Relaxed point defects in SrWO4 (I41/a)

Each is one defect in a periodic cell, named by the atoms that it adds and removes. Nearby atoms may have rearranged, and its site needn't be the most stable one. Unless it was free, the lattice is the bulk crystal's, which may come from another functional.

One W vacancy (O40Sr10W9, charge -6), loosely relaxed in r2SCAN+rVV10:
59
Lattice="-8.1062 -2.7021 5.9199 -8.1062 -2.7021 -5.9199 2.7021 -8.1062 5.9199" pbc="T T T"
O -6.053 -2.788 -3.539
O -7.461 -5.193 -2.192
Sr -5.517 -6.708 -1.456
W -8.235 -3.836 -1.176
O -4.021 -4.749 -0.501
O -6.698 -3.17 -0.503
O -6.933 -8.658 -0.358
O -9.149 -5.235 -0.239
O -9.497 -7.614 0.53
O -12.118 -5.895 0.53
O -3.929 -2.083 0.451
O -3.966 -7.404 0.573
O -6.68 -5.99 0.616
O -1.438 -0.701 0.574
Sr -10.853 -9.475 1.365
W -13.461 -6.779 1.358
W -8.154 -6.731 1.358
Sr -10.763 -4.033 1.364
Sr -5.405 -9.456 1.477
W -2.679 -6.706 1.597
Sr -5.423 -4.007 1.591
W -2.725 -1.399 1.598
O -8.87 -10.732 2.339
O -1.937 -8.181 2.338
O -7.456 -8.017 2.383
O -3.561 -5.363 2.425
O -1.843 -2.741 2.427
O -12.777 -7.981 2.504
O -8.838 -5.527 2.503
O -6.716 -2.618 3.036
O -1.183 -5.712 3.195
O -4.222 -2.392 3.194
O -6.202 -10.985 3.314
O -4.607 -7.93 3.314
O -11.692 -10.751 3.455
O -10.11 -8.073 3.458
O -11.505 -5.435 3.457
O -6.049 -5.614 3.728
W -11.025 -12.287 4.13
W 0.216 -6.626 4.132
Sr -8.153 -9.57 4.411
Sr -2.655 -9.344 4.41
W -10.808 -6.754 4.439
Sr -2.703 -4.052 4.438
Sr -7.994 -4.098 4.465
W -5.275 -6.971 4.744
O -9.668 -11.513 5.147
O -1.14 -7.4 5.148
O -6.81 -7.638 5.42
O -9.489 -6.057 5.42
O -11.983 -12.955 5.56
O -4.363 -5.571 5.682
O -6.669 -10.846 5.84
O -4.136 -8.065 5.838
O -9.581 -8.725 6.372
O -6.831 -4.816 6.537
Sr -8.087 -6.798 7.512
O -6.795 -8.19 8.957
O -7.225 -10.864 9.377

One W vacancy (O40Sr10W9, charge -5, atomic moments summing to 0.8 μB), loosely relaxed in r2SCAN+rVV10:
59
Lattice="-8.1062 -2.7021 5.9199 -8.1062 -2.7021 -5.9199 2.7021 -8.1062 5.9199" pbc="T T T"
O -6.059 -2.784 -3.532
O -7.474 -5.212 -2.196
Sr -5.518 -6.706 -1.46
W -8.217 -3.836 -1.192
O -4.013 -4.762 -0.499
O -6.687 -3.176 -0.512
O -6.903 -8.686 -0.37
O -9.157 -5.216 -0.248
O -3.94 -2.082 0.449
O -9.475 -7.603 0.517
O -12.142 -5.905 0.517
O -3.967 -7.41 0.563
O -6.685 -5.997 0.612
O -1.434 -0.694 0.564
Sr -10.836 -9.46 1.379
W -13.468 -6.779 1.377
W -8.148 -6.73 1.377
Sr -10.782 -4.048 1.382
Sr -5.404 -9.455 1.481
W -2.675 -6.714 1.577
Sr -5.406 -4.041 1.568
W -2.727 -1.389 1.576
O -8.869 -10.737 2.342
O -1.939 -8.175 2.342
O -7.45 -8.021 2.39
O -3.543 -5.386 2.44
O -1.864 -2.718 2.442
O -12.779 -7.99 2.508
O -8.837 -5.518 2.508
O -6.68 -2.612 3.019
O -1.158 -5.701 3.207
O -4.249 -2.404 3.206
O -6.176 -10.959 3.325
O -4.632 -7.954 3.326
O -11.692 -10.738 3.467
O -10.1 -8.067 3.454
O -11.517 -5.442 3.455
O -6.037 -5.597 3.725
W -11.026 -12.262 4.153
W 0.217 -6.648 4.153
Sr -8.146 -9.566 4.414
Sr -2.662 -9.346 4.414
W -10.808 -6.754 4.437
Sr -2.704 -4.055 4.444
Sr -7.993 -4.101 4.461
W -5.292 -6.971 4.73
O -9.647 -11.523 5.149
O -1.16 -7.39 5.15
O -6.821 -7.632 5.411
O -9.497 -6.045 5.422
O -12.015 -12.926 5.546
O -4.355 -5.59 5.673
O -6.663 -10.874 5.852
O -4.142 -8.041 5.851
O -9.569 -8.725 6.368
O -6.826 -4.809 6.533
Sr -8.104 -6.768 7.492
O -6.827 -8.196 8.942
O -7.224 -10.877 9.389

One interstitial O atom (O41Sr10W10, charge -2), loosely relaxed in r2SCAN+rVV10:
61
Lattice="-8.1062 -2.7021 5.9199 -8.1062 -2.7021 -5.9199 2.7021 -8.1062 5.9199" pbc="T T T"
O -6.151 -2.831 -3.516
O -7.306 -5.302 -2.502
Sr -5.41 -6.808 -1.513
W -8.073 -4.072 -1.459
O -9.349 -4.89 -0.505
O -3.92 -4.82 -0.521
O -6.794 -3.257 -0.504
O -6.887 -8.317 -0.24
O -9.322 -7.661 0.424
O -4.001 -7.54 0.442
O -3.869 -1.983 0.421
O -12.128 -6.016 0.501
O -6.747 -5.814 0.459
O -8.179 -10.219 0.811
O -0.938 -1.11 0.82
W -7.951 -6.858 1.317
Sr -10.668 -9.657 1.423
Sr -5.486 -9.566 1.417
W -2.661 -6.861 1.411
W -13.417 -6.804 1.463
Sr -10.73 -4.096 1.475
Sr -5.287 -4.031 1.473
W -2.636 -1.279 1.529
O -1.889 -8.177 2.331
O -8.823 -5.645 2.314
O -2.14 -2.804 2.429
O -7.411 -2.688 2.444
O -12.645 -8.042 2.51
O -7.221 -7.964 2.518
O -3.404 -5.62 2.464
O -9.021 -11.321 2.924
O -11.534 -5.54 3.347
O -11.636 -10.996 3.376
O -10.035 -8.212 3.39
O -4.609 -8.092 3.448
O -6.129 -5.498 3.435
O -6.194 -10.921 3.489
O -0.557 -5.405 3.614
O -4.715 -2.871 3.586
W -10.773 -6.859 4.304
W -10.723 -12.19 4.378
Sr -8.109 -9.501 4.426
Sr -2.654 -9.482 4.354
W -5.412 -6.812 4.422
Sr -2.674 -4.208 4.425
Sr -8.05 -4.097 4.467
W -0.134 -6.685 4.845
O -1.843 -7.296 4.992
O -9.438 -6.128 5.215
O -12.044 -12.897 5.375
O -6.693 -7.584 5.414
O -9.579 -11.392 5.525
O -4.201 -6.034 5.475
O -6.697 -10.268 6.41
O -4.104 -8.765 6.368
O -9.494 -8.705 6.399
O -6.536 -4.909 6.369
W -5.402 -9.471 7.371
Sr -8.196 -6.673 7.404
O -6.157 -8.158 8.302
O -7.37 -10.657 9.846

One interstitial Sr atom (O40Sr11W10, charge +2), relaxed in r2SCAN+rVV10:
61
Lattice="-8.1062 -2.7021 5.9199 -8.1062 -2.7021 -5.9199 2.7021 -8.1062 5.9199" pbc="T T T"
Sr -8.069 -4.074 -4.333
O -6.146 -2.826 -3.563
O -7.49 -5.343 -2.351
Sr -5.429 -6.751 -1.537
W -8.108 -4.102 -1.183
O -6.834 -8.614 -0.51
O -3.843 -4.863 -0.505
O -6.764 -3.27 -0.36
O -9.466 -4.887 -0.332
O -9.396 -7.633 0.412
O -4.046 -7.465 0.404
O -6.974 -5.879 0.403
O -4.246 -2.187 0.358
O -11.945 -5.959 0.491
W -3.009 -1.212 1.18
Sr -5.416 -9.123 1.425
W -2.703 -6.779 1.377
W -8.207 -6.745 1.403
Sr -10.84 -9.482 1.474
Sr -5.339 -4.123 1.491
Sr -10.857 -3.938 1.479
W -13.11 -6.71 1.588
O -2.085 -2.433 2.123
O -9.013 -10.888 2.41
O -2.046 -8.075 2.405
O -7.36 -7.968 2.39
O -9.016 -5.528 2.444
O -3.359 -5.453 2.366
O -7.278 -2.637 2.417
O -12.522 -8.061 2.609
O -11.719 -5.602 3.281
O -11.675 -10.967 3.421
O -9.93 -8.044 3.447
O -4.69 -7.978 3.444
O -0.813 -5.64 3.523
O -6.149 -5.463 3.49
O -4.672 -2.672 3.492
O -6.068 -10.986 3.586
Sr -8.101 -4.061 4.216
W -10.78 -6.761 4.343
W -10.902 -12.215 4.444
Sr -8.077 -9.515 4.356
Sr -2.827 -9.467 4.352
Sr -2.673 -4.034 4.358
W -5.384 -6.719 4.506
W 0.003 -6.841 4.555
O -9.65 -11.393 5.422
O -3.989 -5.99 5.358
O -9.557 -5.897 5.351
O -12.176 -13.007 5.463
O -1.255 -7.731 5.546
O -6.684 -7.523 5.462
O 1.089 -8.511 6.196
O -6.585 -10.303 6.323
O -9.443 -8.817 6.341
O -4.141 -8.633 6.345
O -6.18 -4.899 6.468
W -5.353 -9.475 7.344
Sr -8.153 -7.141 7.391
O -6.188 -8.238 8.335
O -7.34 -10.721 9.376

One interstitial Sr atom (O40Sr11W10, charge +1, atomic moments summing to 0.9 μB), loosely relaxed in r2SCAN+rVV10:
61
Lattice="-8.1062 -2.7021 5.9199 -8.1062 -2.7021 -5.9199 2.7021 -8.1062 5.9199" pbc="T T T"
Sr -8.095 -4.076 -4.194
O -6.118 -2.8 -3.609
O -7.507 -5.461 -2.356
Sr -5.463 -6.726 -1.539
W -8.094 -4.111 -1.151
O -6.839 -8.617 -0.501
O -3.841 -4.875 -0.515
O -9.538 -4.91 -0.391
O -6.677 -3.246 -0.428
O -4.233 -2.192 0.342
O -9.403 -7.636 0.418
O -4.056 -7.462 0.408
O -6.981 -5.859 0.413
O -11.974 -5.958 0.452
W -3.005 -1.226 1.184
W -2.7 -6.779 1.369
W -8.219 -6.728 1.399
Sr -10.832 -9.478 1.48
Sr -5.425 -9.145 1.457
W -13.146 -6.726 1.529
Sr -5.348 -4.117 1.464
Sr -10.846 -3.958 1.46
O -2.113 -2.476 2.128
O -9.018 -10.898 2.416
O -2.045 -8.082 2.391
O -7.364 -7.94 2.391
O -3.356 -5.45 2.356
O -7.264 -2.649 2.429
O -9.015 -5.514 2.454
O -12.538 -8.052 2.575
O -11.703 -5.598 3.284
O -11.677 -10.954 3.415
O -9.928 -8.042 3.441
O -4.683 -7.946 3.451
O -0.816 -5.685 3.522
O -6.142 -5.449 3.49
O -4.674 -2.663 3.486
O -6.051 -10.882 3.6
Sr -2.837 -9.479 4.342
W -10.777 -6.761 4.342
Sr -8.085 -4.068 4.266
Sr -2.642 -4.015 4.334
W -10.901 -12.202 4.436
Sr -8.037 -9.531 4.359
W -5.385 -6.7 4.517
W 0.013 -6.866 4.564
O -9.657 -11.377 5.421
O -3.991 -5.97 5.374
O -9.555 -5.902 5.359
O -12.175 -12.987 5.456
O -1.26 -7.736 5.549
O -6.684 -7.517 5.462
O 1.102 -8.512 6.217
O -9.435 -8.812 6.342
O -6.581 -10.307 6.355
O -4.137 -8.621 6.35
O -6.251 -4.901 6.427
W -5.335 -9.486 7.352
Sr -8.135 -7.124 7.427
O -6.175 -8.259 8.351
O -7.331 -10.753 9.389

One interstitial W atom (O40Sr10W11, charge +6), loosely relaxed in r2SCAN+rVV10:
61
Lattice="-8.1062 -2.7021 5.9199 -8.1062 -2.7021 -5.9199 2.7021 -8.1062 5.9199" pbc="T T T"
O -6.373 -2.739 -3.435
O -9.378 -3.33 -2.605
O -7.318 -5.518 -2.35
O -11.982 -4.731 -2.272
W -8.195 -4.259 -1.481
Sr -5.412 -6.88 -1.402
O -3.886 -4.524 -0.662
O -7.039 -3.26 -0.59
O -6.896 -8.755 -0.453
O -9.348 -5.016 -0.379
O -12.369 -5.653 0.348
O -9.375 -7.747 0.506
O -4.115 -7.647 0.519
O -7.041 -6.026 0.619
O -1.575 -0.808 0.663
W -2.643 -4.053 0.826
O -3.772 -2.464 0.963
Sr -5.524 -9.535 1.424
Sr -5.805 -4.091 1.421
W -2.793 -7.053 1.517
Sr -10.681 -3.917 1.471
W -8.233 -6.93 1.578
W -13.411 -6.521 1.551
O -3.556 -5.25 2.015
W -2.654 -1.203 1.987
O -1.719 -3.171 2.135
O -8.91 -10.534 2.244
O -7.263 -8.077 2.538
O -7.48 -2.809 2.462
O -1.859 -8.104 2.553
O -12.43 -7.728 2.621
O -9.282 -5.838 2.702
O -11.821 -5.395 3.049
O -4.29 -7.626 3.057
O -10.038 -8.246 3.237
O -0.787 -5.581 3.388
O -6.246 -5.363 3.466
O -11.344 -10.937 3.633
W -10.888 -6.777 3.735
W -5.334 -6.674 4.248
Sr -2.688 -9.518 4.448
Sr -8.179 -9.349 4.511
W -0.069 -6.831 4.465
Sr -2.619 -4.163 4.499
Sr -8.148 -4.053 4.538
W -10.607 -12.087 4.722
O -9.721 -6.208 5.245
O -12.015 -13.004 5.311
O -6.459 -7.621 5.251
O -4.151 -5.912 5.319
O -1.362 -7.641 5.394
O -9.818 -10.92 5.936
O -6.763 -10.096 6.41
O -3.997 -8.928 6.424
O -9.735 -8.432 6.564
O -6.457 -4.822 6.594
Sr -2.893 -6.893 7.282
W -5.357 -9.555 7.386
Sr -7.588 -6.915 7.434
O -5.851 -8.187 8.422
O -7.33 -10.796 9.446

One interstitial W atom (O40Sr10W11, charge +5, atomic moments summing to 0.9 μB), loosely relaxed in r2SCAN+rVV10:
61
Lattice="-8.1062 -2.7021 5.9199 -8.1062 -2.7021 -5.9199 2.7021 -8.1062 5.9199" pbc="T T T"
O -6.365 -2.757 -3.419
O -9.351 -3.311 -2.603
O -7.317 -5.503 -2.355
O -12.054 -4.761 -2.285
W -8.195 -4.245 -1.479
Sr -5.404 -6.863 -1.411
O -3.891 -4.589 -0.667
O -14.732 -4.918 -0.612
O -7.035 -3.251 -0.576
O -6.873 -8.749 -0.446
O -9.357 -5.01 -0.387
O -12.369 -5.681 0.359
O -9.357 -7.735 0.494
O -4.114 -7.691 0.507
O -7.007 -6.001 0.599
O -1.526 -0.771 0.666
W -2.643 -4.078 0.879
O -3.758 -2.369 0.892
Sr -10.969 -9.579 1.372
Sr -5.524 -9.547 1.45
Sr -5.737 -4.078 1.419
W -2.803 -7.067 1.511
W -13.425 -6.551 1.549
Sr -10.691 -3.933 1.476
W -8.21 -6.902 1.558
W -2.654 -1.219 1.937
O -3.529 -5.336 2.105
O -1.793 -3.134 2.229
O -8.899 -10.547 2.286
O -7.444 -2.785 2.448
O -7.254 -8.048 2.543
O -1.861 -8.096 2.57
O -12.469 -7.76 2.596
O -9.232 -5.799 2.651
O -4.335 -7.704 3.073
O -11.809 -5.407 3.071
O -10.025 -8.209 3.23
O -0.749 -5.549 3.407
O -6.229 -5.368 3.457
O -11.373 -10.917 3.638
W -10.885 -6.771 3.802
W -5.347 -6.7 4.243
Sr -2.674 -9.517 4.458
Sr -8.189 -9.356 4.498
W -0.045 -6.815 4.467
Sr -2.64 -4.161 4.511
Sr -8.149 -4.069 4.515
W -10.636 -12.089 4.712
O -9.749 -6.152 5.208
O -6.489 -7.611 5.264
O -4.143 -5.954 5.304
O -1.341 -7.627 5.394
O -9.801 -10.957 5.928
O -6.759 -10.114 6.401
O -4.014 -8.89 6.411
O -9.762 -8.473 6.536
O -6.485 -4.827 6.573
W -5.362 -9.545 7.374
Sr -7.646 -6.891 7.434
O -5.888 -8.184 8.406
O -7.311 -10.776 9.433

O in place of one Sr atom (O41Sr9W10, charge +2), loosely relaxed in r2SCAN+rVV10:
60
Lattice="-8.1062 -2.7021 5.9199 -8.1062 -2.7021 -5.9199 2.7021 -8.1062 5.9199" pbc="T T T"
O -6.114 -2.764 -3.377
O -7.314 -5.322 -2.437
Sr -5.559 -6.881 -1.513
W -8.117 -4.07 -1.441
O -6.849 -8.776 -0.452
O -9.391 -4.897 -0.459
O -6.812 -3.291 -0.471
O -3.611 -5.462 -0.434
O -12.222 -6.023 0.503
O -6.838 -5.959 0.525
O -3.993 -2.235 0.533
O -1.637 -0.636 0.501
O -9.286 -7.598 0.584
O -4.382 -7.761 0.826
W -2.546 -6.7 1.197
Sr -10.896 -9.469 1.409
W -13.517 -6.74 1.535
Sr -10.857 -4.075 1.47
Sr -5.403 -4.025 1.477
W -8.092 -6.704 1.563
W -2.795 -1.394 1.578
O -4.945 -8.528 1.8
O -1.954 -7.922 2.322
O -3.345 -5.524 2.259
O -8.886 -5.377 2.433
O -12.761 -8.093 2.467
O -1.911 -2.658 2.5
O -7.32 -2.645 2.465
O -9.038 -10.915 2.57
O -7.069 -7.676 2.746
O -4.502 -8.097 3.071
O -11.77 -10.904 3.306
O -9.818 -7.984 3.301
O -6.197 -10.962 3.457
O -0.729 -5.422 3.526
O -4.504 -2.506 3.472
O -11.647 -5.717 3.566
O -6.199 -5.229 3.551
W -5.595 -6.773 4.156
W -10.862 -12.042 4.341
Sr -7.986 -9.485 4.354
W -10.728 -6.964 4.446
Sr -2.698 -4.117 4.442
Sr -2.656 -9.484 4.456
W -0.034 -6.773 4.481
Sr -8.196 -3.902 4.539
O -4.143 -6.269 5.034
O -12.059 -12.855 5.305
O -6.652 -7.463 5.38
O -1.365 -7.532 5.427
O -9.511 -6.085 5.373
O -9.97 -10.945 5.53
O -4.169 -8.728 6.347
O -6.657 -10.322 6.35
O -6.692 -4.752 6.436
O -9.197 -8.633 6.491
W -5.412 -9.513 7.361
Sr -8.048 -6.657 7.436
O -6.257 -8.254 8.32
O -7.436 -10.763 9.358

O in place of one Sr atom (O41Sr9W10, charge -2), loosely relaxed in r2SCAN+rVV10:
60
Lattice="-8.1062 -2.7021 5.9199 -8.1062 -2.7021 -5.9199 2.7021 -8.1062 5.9199" pbc="T T T"
O -6.105 -2.938 -3.379
O -7.273 -5.443 -2.436
O -8.997 -3.203 -2.18
Sr -5.336 -6.853 -1.436
W -7.957 -4.272 -1.273
O -7.013 -8.525 -0.588
O -3.933 -4.83 -0.504
O -6.744 -3.191 -0.503
O -9.26 -5.122 -0.216
O -6.865 -5.688 0.253
O -3.818 -7.477 0.413
O -9.503 -7.565 0.508
O -12.186 -5.962 0.534
O -4.037 -2.135 0.473
O -1.584 -0.622 0.459
W -8.276 -6.448 1.198
Sr -10.752 -9.479 1.504
W -13.462 -6.815 1.473
W -2.656 -6.731 1.497
Sr -5.361 -4.052 1.47
Sr -10.867 -4.016 1.511
W -2.752 -1.419 1.505
O -7.346 -7.652 2.174
O -7.028 -9.01 2.255
O -3.499 -5.442 2.428
O -1.939 -2.758 2.391
O -12.683 -8.089 2.48
O -1.899 -8.04 2.484
O -8.907 -5.34 2.457
O -7.273 -2.612 2.479
O -8.982 -11.023 2.565
O -0.891 -5.521 3.346
O -11.595 -10.897 3.414
O -4.555 -2.665 3.395
O -9.966 -8.044 3.462
O -4.58 -7.833 3.534
O -11.549 -5.478 3.455
O -6.171 -5.368 3.511
W -10.714 -12.153 4.364
Sr -8.002 -9.525 4.409
Sr -2.777 -9.441 4.368
W -10.765 -6.763 4.425
W -0.076 -6.741 4.393
Sr -2.745 -4.082 4.425
W -5.427 -6.653 4.519
Sr -8.106 -3.939 4.534
O -11.927 -12.954 5.352
O -9.433 -11.413 5.386
O -6.719 -7.548 5.402
O -1.359 -7.515 5.384
O -9.496 -5.979 5.409
O -4.164 -5.883 5.558
O -6.636 -10.294 6.446
O -9.462 -8.691 6.426
O -4.15 -8.649 6.409
O -6.664 -4.879 6.403
W -5.383 -9.462 7.417
Sr -8.097 -6.756 7.384
O -6.196 -8.196 8.387
O -7.3 -10.704 9.375

O in place of one Sr atom (O41Sr9W10, charge +1, atomic moments summing to 0.9 μB), loosely relaxed in r2SCAN+rVV10:
60
Lattice="-8.1062 -2.7021 5.9199 -8.1062 -2.7021 -5.9199 2.7021 -8.1062 5.9199" pbc="T T T"
O -6.084 -2.764 -3.385
O -7.303 -5.311 -2.431
Sr -5.568 -6.876 -1.53
W -8.115 -4.058 -1.438
O -6.849 -8.775 -0.476
O -9.403 -4.88 -0.474
O -6.811 -3.287 -0.462
O -3.598 -5.485 -0.432
O -12.21 -6.02 0.493
O -6.823 -5.966 0.529
O -4.006 -2.242 0.539
O -1.64 -0.66 0.51
O -9.283 -7.59 0.588
O -4.394 -7.807 0.836
W -2.527 -6.698 1.189
Sr -10.878 -9.478 1.403
W -13.506 -6.74 1.527
Sr -10.844 -4.079 1.467
Sr -5.427 -4.01 1.495
W -8.078 -6.704 1.56
W -2.802 -1.398 1.589
O -4.962 -8.546 1.811
O -3.373 -5.548 2.242
O -1.963 -7.933 2.312
O -8.874 -5.374 2.425
O -12.745 -8.093 2.459
O -1.922 -2.67 2.498
O -7.338 -2.633 2.471
O -9.032 -10.91 2.576
O -7.073 -7.678 2.761
O -4.512 -8.121 3.086
O -11.763 -10.899 3.308
O -9.815 -7.99 3.305
O -6.18 -10.94 3.465
O -0.747 -5.425 3.509
O -4.519 -2.52 3.481
O -11.62 -5.718 3.577
O -6.224 -5.226 3.565
W -5.618 -6.773 4.158
W -10.857 -12.039 4.337
Sr -7.985 -9.496 4.351
Sr -2.694 -4.111 4.432
Sr -2.649 -9.499 4.462
W -10.716 -6.971 4.454
W -0.043 -6.766 4.466
Sr -8.206 -3.884 4.553
O -4.151 -6.273 5.015
O -12.064 -12.841 5.299
O -6.656 -7.459 5.396
O -1.375 -7.525 5.408
O -9.49 -6.1 5.375
O -9.977 -10.928 5.538
O -4.167 -8.725 6.345
O -6.667 -10.312 6.353
O -6.687 -4.75 6.432
O -9.173 -8.621 6.513
W -5.42 -9.5 7.358
Sr -8.046 -6.631 7.45
O -6.253 -8.232 8.305
O -7.447 -10.765 9.348

O in place of one Sr atom (O41Sr9W10, charge -1, atomic moments summing to 0.8 μB), loosely relaxed in r2SCAN+rVV10:
60
Lattice="-8.1062 -2.7021 5.9199 -8.1062 -2.7021 -5.9199 2.7021 -8.1062 5.9199" pbc="T T T"
O -6.146 -2.927 -3.369
O -7.28 -5.431 -2.417
O -8.966 -3.074 -2.294
Sr -5.313 -6.844 -1.463
W -8.006 -4.191 -1.365
O -7.043 -8.467 -0.576
O -3.949 -4.82 -0.49
O -6.754 -3.262 -0.498
O -9.18 -5.121 -0.236
O -3.814 -7.522 0.401
O -6.745 -5.857 0.391
O -9.478 -7.575 0.489
O -12.19 -5.956 0.526
O -4.011 -2.085 0.495
O -1.522 -0.593 0.474
W -8.242 -6.481 1.153
Sr -10.806 -9.503 1.49
W -13.481 -6.789 1.475
W -2.667 -6.751 1.49
Sr -10.867 -4.011 1.513
Sr -5.345 -4.021 1.499
W -2.719 -1.361 1.512
O -7.094 -8.973 2.036
O -3.532 -5.485 2.436
O -8.856 -5.42 2.412
O -1.933 -2.694 2.442
O -8.895 -10.883 2.51
O -12.702 -8.071 2.468
O -1.909 -8.048 2.486
O -7.363 -7.72 2.459
O -7.3 -2.633 2.473
O -0.908 -5.52 3.34
O -11.579 -10.914 3.434
O -4.571 -2.606 3.422
O -9.994 -8.05 3.452
O -4.665 -7.928 3.499
O -11.539 -5.478 3.451
O -6.203 -5.406 3.499
W -10.737 -12.144 4.442
Sr -8.025 -9.475 4.441
Sr -2.768 -9.443 4.377
W -10.778 -6.768 4.431
W -0.07 -6.723 4.38
Sr -2.77 -4.087 4.406
W -5.438 -6.694 4.493
Sr -8.091 -3.941 4.542
O -11.954 -12.954 5.424
O -9.411 -11.387 5.399
O -1.332 -7.503 5.385
O -9.49 -5.983 5.39
O -6.697 -7.559 5.45
O -4.146 -5.932 5.492
O -6.636 -10.328 6.41
O -9.48 -8.685 6.423
O -4.148 -8.696 6.415
O -6.66 -4.876 6.406
W -5.406 -9.483 7.41
Sr -8.106 -6.744 7.392
O -6.204 -8.211 8.385
O -7.286 -10.692 9.372

O in place of one Sr atom (O41Sr9W10, charge -3, atomic moments summing to 0.9 μB), loosely relaxed in r2SCAN+rVV10:
60
Lattice="-8.1062 -2.7021 5.9199 -8.1062 -2.7021 -5.9199 2.7021 -8.1062 5.9199" pbc="T T T"
O -6.123 -2.937 -3.358
O -7.28 -5.495 -2.402
O -8.956 -3.201 -2.243
Sr -5.337 -6.853 -1.418
W -7.976 -4.28 -1.283
O -7.02 -8.527 -0.642
O -3.959 -4.812 -0.506
O -6.759 -3.22 -0.475
O -9.258 -5.095 -0.252
O -3.78 -7.475 0.401
O -6.789 -5.771 0.35
O -1.59 -0.623 0.427
O -12.224 -5.963 0.515
O -4.029 -2.147 0.46
O -9.556 -7.555 0.632
W -8.21 -6.508 1.295
Sr -10.746 -9.473 1.497
W -13.495 -6.805 1.473
W -2.635 -6.735 1.507
Sr -5.371 -4.055 1.478
Sr -10.833 -4.038 1.487
W -2.743 -1.426 1.487
O -7.072 -9.002 2.123
O -12.719 -8.101 2.449
O -3.49 -5.441 2.427
O -1.932 -2.76 2.384
O -8.988 -11.042 2.542
O -1.883 -8.057 2.487
O -8.944 -5.276 2.463
O -7.283 -2.598 2.474
O -7.387 -7.522 2.597
O -0.911 -5.531 3.328
O -11.586 -10.896 3.416
O -4.542 -2.666 3.401
O -10.04 -8.071 3.495
O -4.564 -7.845 3.476
O -11.58 -5.476 3.45
O -6.146 -5.288 3.54
Sr -7.935 -9.463 4.27
W -10.702 -12.15 4.365
Sr -2.789 -9.452 4.367
W -0.088 -6.754 4.368
W -10.783 -6.75 4.429
W -5.435 -6.663 4.451
Sr -2.719 -4.092 4.467
Sr -8.122 -3.958 4.487
O -11.924 -12.95 5.348
O -9.41 -11.402 5.361
O -6.66 -7.541 5.438
O -1.365 -7.523 5.372
O -9.503 -5.988 5.421
O -4.176 -5.922 5.506
O -6.63 -10.276 6.409
O -9.444 -8.696 6.439
O -4.113 -8.673 6.404
O -6.715 -4.848 6.426
W -5.38 -9.458 7.391
Sr -8.088 -6.764 7.383
O -6.181 -8.184 8.363
O -7.302 -10.7 9.342

O in place of one W atom (O41Sr10W9, charge +2), loosely relaxed in r2SCAN+rVV10:
60
Lattice="-8.1062 -2.7021 5.9199 -8.1062 -2.7021 -5.9199 2.7021 -8.1062 5.9199" pbc="T T T"
O -6.241 -2.831 -3.424
O -7.428 -5.322 -2.509
Sr -5.547 -6.755 -1.491
W -8.105 -4.02 -1.491
O -3.944 -4.903 -0.6
O -9.388 -4.716 -0.458
O -6.805 -3.266 -0.495
O -6.823 -8.808 -0.41
O -4.047 -2.116 0.441
O -9.393 -7.503 0.495
O -3.967 -7.515 0.511
O -12.252 -6.003 0.495
O -6.874 -6.007 0.46
O -1.441 -0.621 0.53
Sr -5.301 -4.231 1.337
Sr -10.808 -9.425 1.479
W -13.516 -6.773 1.501
W -2.655 -6.762 1.464
W -8.127 -6.749 1.504
Sr -10.821 -4.085 1.486
W -2.778 -1.356 1.46
Sr -5.421 -9.462 1.555
O -8.989 -10.9 2.445
O -12.787 -8.101 2.459
O -7.309 -8.006 2.487
O -1.829 -8.012 2.454
O -3.37 -5.48 2.487
O -8.853 -5.42 2.462
O -2.074 -2.635 2.494
O -6.203 -2.581 2.955
O -9.969 -7.985 3.342
O -11.675 -5.539 3.328
O -6.12 -5.515 3.412
O -0.702 -5.42 3.381
O -4.757 -2.68 3.359
O -6.228 -10.843 3.501
O -11.711 -10.7 3.542
O -4.597 -8.062 3.481
W -10.828 -6.761 4.325
W -10.977 -12.061 4.415
Sr -2.676 -9.473 4.371
Sr -8.155 -9.449 4.378
W 0.133 -6.864 4.408
W -5.428 -6.802 4.435
Sr -7.993 -4.069 4.433
Sr -2.719 -4.059 4.494
O -9.544 -11.457 5.303
O -1.294 -7.462 5.311
O -9.612 -5.918 5.325
O -6.724 -7.571 5.427
O -12.113 -12.829 5.525
O -4.147 -6.078 5.458
O -9.495 -8.703 6.366
O -6.654 -4.823 6.375
O -4.459 -8.739 6.462
O -6.156 -10.093 6.559
O -5.284 -9.413 7.209
Sr -8.245 -6.586 7.256
O -7.374 -8.276 8.842
O -7.243 -10.948 9.485

O in place of one W atom (O41Sr10W9, charge -2), loosely relaxed in r2SCAN+rVV10:
60
Lattice="-8.1062 -2.7021 5.9199 -8.1062 -2.7021 -5.9199 2.7021 -8.1062 5.9199" pbc="T T T"
O -6.11 -2.894 -3.503
O -7.356 -5.387 -2.436
Sr -5.44 -6.849 -1.533
W -8.044 -4.05 -1.471
O -4.046 -4.876 -0.501
O -9.353 -4.739 -0.464
O -6.74 -3.296 -0.518
O -6.856 -8.68 -0.386
O -3.929 -7.567 0.426
O -9.451 -7.454 0.532
O -6.821 -6.01 0.485
O -12.258 -5.804 0.48
O -4.006 -2.113 0.47
O -1.357 -0.624 0.529
Sr -10.839 -9.482 1.342
W -13.456 -6.843 1.361
W -2.701 -1.35 1.447
Sr -5.35 -9.478 1.488
W -8.081 -6.822 1.482
W -2.739 -6.769 1.513
Sr -5.452 -4.117 1.516
Sr -10.774 -4.099 1.557
O -7.592 -2.543 2.302
O -8.858 -10.862 2.43
O -7.364 -8.16 2.413
O -1.858 -8.039 2.433
O -3.438 -5.369 2.38
O -12.715 -8.051 2.47
O -8.809 -5.552 2.515
O -1.955 -2.594 2.493
O -4.518 -7.819 3.22
O -11.578 -10.853 3.423
O -4.719 -2.578 3.377
O -6.105 -10.832 3.504
O -10.041 -8.079 3.481
O -11.57 -5.526 3.469
O -0.926 -5.438 3.517
O -6.023 -5.547 3.599
W 0.17 -6.705 4.287
W -10.815 -12.115 4.427
Sr -8.081 -9.459 4.45
Sr -2.708 -9.381 4.398
W -10.842 -6.813 4.465
Sr -8.036 -4.187 4.461
Sr -2.759 -4.006 4.456
W -5.237 -6.905 4.666
O -6.808 -7.528 5.313
O -1.148 -7.451 5.311
O -12.115 -12.925 5.362
O -9.465 -11.388 5.367
O -9.597 -6.027 5.488
O -4.347 -5.538 5.641
O -4.191 -8.053 5.778
O -9.57 -8.744 6.406
O -6.822 -4.833 6.516
O -6.512 -10.302 6.734
Sr -8.118 -6.857 7.423
O -5.591 -9.729 7.529
O -6.725 -8.492 8.769
O -7.301 -10.956 9.501
